Relaxed structures: P63/mmc Zr(0001) on Pm-3m YAg(111)

7 cells of Zr(0001) on 3 of YAg(111), with [1-540] along [1-21]; the film is strained by +3.3% and +3.3% in the plane and −2.1% along its normal. The learned potential PET-MAD placed the film on the substrate, for up to three pairs of terminations. DFT then relaxed up to 6 Å on each side of the interface, with the rest of the substrate held and the rest of the film rigid, and the same atoms of each slab alone.

The interface (Ag18Y18Zr35), relaxed in r2SCAN+rVV10:
71
Lattice="0 8.8427 0 -7.658 -4.4213 0 0 0 38.4" pbc="T T F"
Y -5.117 0.003 7.567
Y -0.011 0.003 7.567
Y -2.564 4.424 7.567
Ag -2.563 -1.472 8.596
Ag -5.116 2.95 8.596
Ag -0.011 2.95 8.596
Y -5.112 -2.948 9.55
Y -2.559 1.473 9.55
Y -0.006 5.894 9.55
Ag -5.112 0.002 10.537
Ag -0.006 0.002 10.537
Ag -2.559 4.423 10.537
Y -2.552 -1.474 11.631
Y -5.105 2.947 11.631
Y 0.001 2.947 11.631
Ag -5.105 -2.948 12.689
Ag -2.553 1.474 12.689
Ag 0 5.895 12.689
Y -5.105 0 13.731
Y 0 0 13.731
Y -2.553 4.421 13.731
Ag -0.076 3.009 14.74
Ag -2.562 7.254 14.744
Ag -4.983 2.959 14.771
Y -5.283 -2.93 15.784
Y -2.513 1.289 15.803
Y -7.544 1.615 15.794
Ag -2.587 4.437 16.541
Ag -5.141 -0.007 17.23
Ag -7.65 4.374 17.564
Y -0.325 3.179 17.968
Y -2.681 7.018 18.008
Y -4.745 3.03 18.058
Ag -5.576 -2.824 18.657
Ag -7.474 1.719 18.721
Ag -2.372 1.01 18.767
Zr -5.243 -0.148 20.404
Zr -7.555 -2.717 20.858
Zr -0.923 4.714 20.943
Zr -4.037 5.524 20.912
Zr -1.971 -0.959 21.017
Zr -3.159 2.403 21.017
Zr -6.257 3.04 20.954
Zr -5.626 -1.987 23.208
Zr -6.642 1.035 23.226
Zr -3.536 0.386 23.274
Zr -0.137 8.652 23.323
Zr -1.237 2.879 23.397
Zr -4.552 3.679 23.413
Zr -2.293 6.047 23.402
Zr -7.461 -2.732 25.85
Zr -1.991 -0.837 25.85
Zr -5.273 -0.205 25.85
Zr -3.085 2.321 25.85
Zr -6.367 2.953 25.85
Zr -0.897 4.848 25.85
Zr -4.179 5.479 25.85
Zr -5.638 -2.105 28.422
Zr -3.45 0.421 28.422
Zr -6.732 1.053 28.422
Zr -1.262 2.948 28.422
Zr -4.544 3.579 28.422
Zr -2.356 6.106 28.422
Zr -0.168 8.632 28.422
Zr -7.47 -2.734 30.801
Zr -2 -0.839 30.801
Zr -5.282 -0.207 30.801
Zr -3.094 2.319 30.801
Zr -6.376 2.951 30.801
Zr -0.906 4.846 30.801
Zr -4.188 5.477 30.801

The strained slab of P63/mmc Zr(0001) alone (Zr35), relaxed in r2SCAN+rVV10:
35
Lattice="0 8.8427 0 -7.658 -4.4213 0 0 0 23.04" pbc="T T F"
Zr -7.491 -2.793 6.593
Zr -2.019 -0.897 6.593
Zr -5.303 -0.268 6.594
Zr -3.115 2.261 6.592
Zr -6.397 2.89 6.594
Zr -0.926 4.787 6.594
Zr -4.209 5.42 6.594
Zr -5.68 -2.123 8.959
Zr -3.491 0.405 8.957
Zr -6.773 1.036 8.96
Zr -1.304 2.931 8.958
Zr -4.584 3.563 8.958
Zr -2.397 6.09 8.958
Zr -0.208 8.616 8.958
Zr -7.494 -2.755 11.522
Zr -2.024 -0.861 11.522
Zr -5.306 -0.229 11.522
Zr -3.118 2.297 11.522
Zr -6.4 2.929 11.522
Zr -0.93 4.824 11.522
Zr -4.212 5.456 11.522
Zr -5.671 -2.129 14.094
Zr -3.483 0.398 14.094
Zr -6.765 1.029 14.094
Zr -1.294 2.924 14.094
Zr -4.577 3.556 14.094
Zr -2.389 6.082 14.094
Zr -0.201 8.609 14.094
Zr -7.502 -2.758 16.473
Zr -2.032 -0.863 16.473
Zr -5.314 -0.231 16.473
Zr -3.126 2.295 16.473
Zr -6.408 2.927 16.473
Zr -0.938 4.822 16.473
Zr -4.22 5.453 16.473

The interface (Ag18Y18Zr35), relaxed in r2SCAN+rVV10:
71
Lattice="0 8.8427 0 -7.658 -4.4213 0 0 0 36" pbc="T T F"
Ag -7.657 -1.467 6.518
Ag -2.552 -1.467 6.518
Ag -5.105 2.954 6.518
Y -5.106 -2.946 7.237
Y -2.553 1.476 7.237
Y -0.001 5.897 7.237
Ag -5.109 0 8.279
Ag -0.003 0 8.279
Ag -2.556 4.421 8.279
Y -2.555 -1.473 9.364
Y -5.108 2.949 9.364
Y -0.003 2.949 9.364
Ag -5.11 -2.946 10.304
Ag -2.557 1.476 10.304
Ag -0.004 5.897 10.304
Y -5.105 0 11.399
Y 0 0 11.399
Y -2.553 4.421 11.399
Ag -2.553 -1.474 12.441
Ag -5.105 2.948 12.441
Ag 0 2.948 12.441
Y -5.106 -2.942 13.463
Y -2.562 1.477 13.463
Y -0.006 5.896 13.461
Ag -2.554 4.421 14.387
Ag -5.119 0.001 14.484
Ag -0.002 0.008 14.512
Y -2.542 -1.448 15.578
Y -0.007 2.924 15.584
Y -5.142 2.956 15.586
Ag -5.14 -2.897 16.611
Ag -2.594 1.437 16.627
Ag -7.631 1.474 16.611
Y -2.576 4.428 17.456
Y -5.132 0.005 17.611
Y -0.023 0.007 17.78
Zr -2.832 -1.578 19.239
Zr -7.624 -1.176 19.285
Zr -4.87 2.74 19.266
Zr -2.392 1.323 19.516
Zr -7.636 1.712 19.498
Zr -5.307 5.774 19.496
Zr -2.558 4.435 20.296
Zr -5.081 0.006 21.094
Zr -7.375 -2.467 22.032
Zr -1.818 -0.74 22.007
Zr -6.083 3.243 22.013
Zr -2.938 2.299 22.21
Zr -0.495 5.145 22.214
Zr -4.189 5.836 22.215
Zr -3.641 -1.25 24.526
Zr -6.923 -0.619 24.526
Zr -1.453 1.276 24.526
Zr -4.735 1.908 24.526
Zr -2.547 4.434 24.526
Zr -5.829 5.066 24.526
Zr -0.359 6.961 24.526
Zr -7.288 -2.518 27.098
Zr -1.818 -0.624 27.098
Zr -5.1 0.008 27.098
Zr -2.912 2.534 27.098
Zr -6.194 3.166 27.098
Zr -0.724 5.061 27.098
Zr -4.006 5.693 27.098
Zr -3.649 -1.252 29.477
Zr -6.931 -0.621 29.477
Zr -1.461 1.274 29.477
Zr -4.743 1.906 29.477
Zr -2.555 4.432 29.477
Zr -5.837 5.064 29.477
Zr -0.367 6.959 29.477
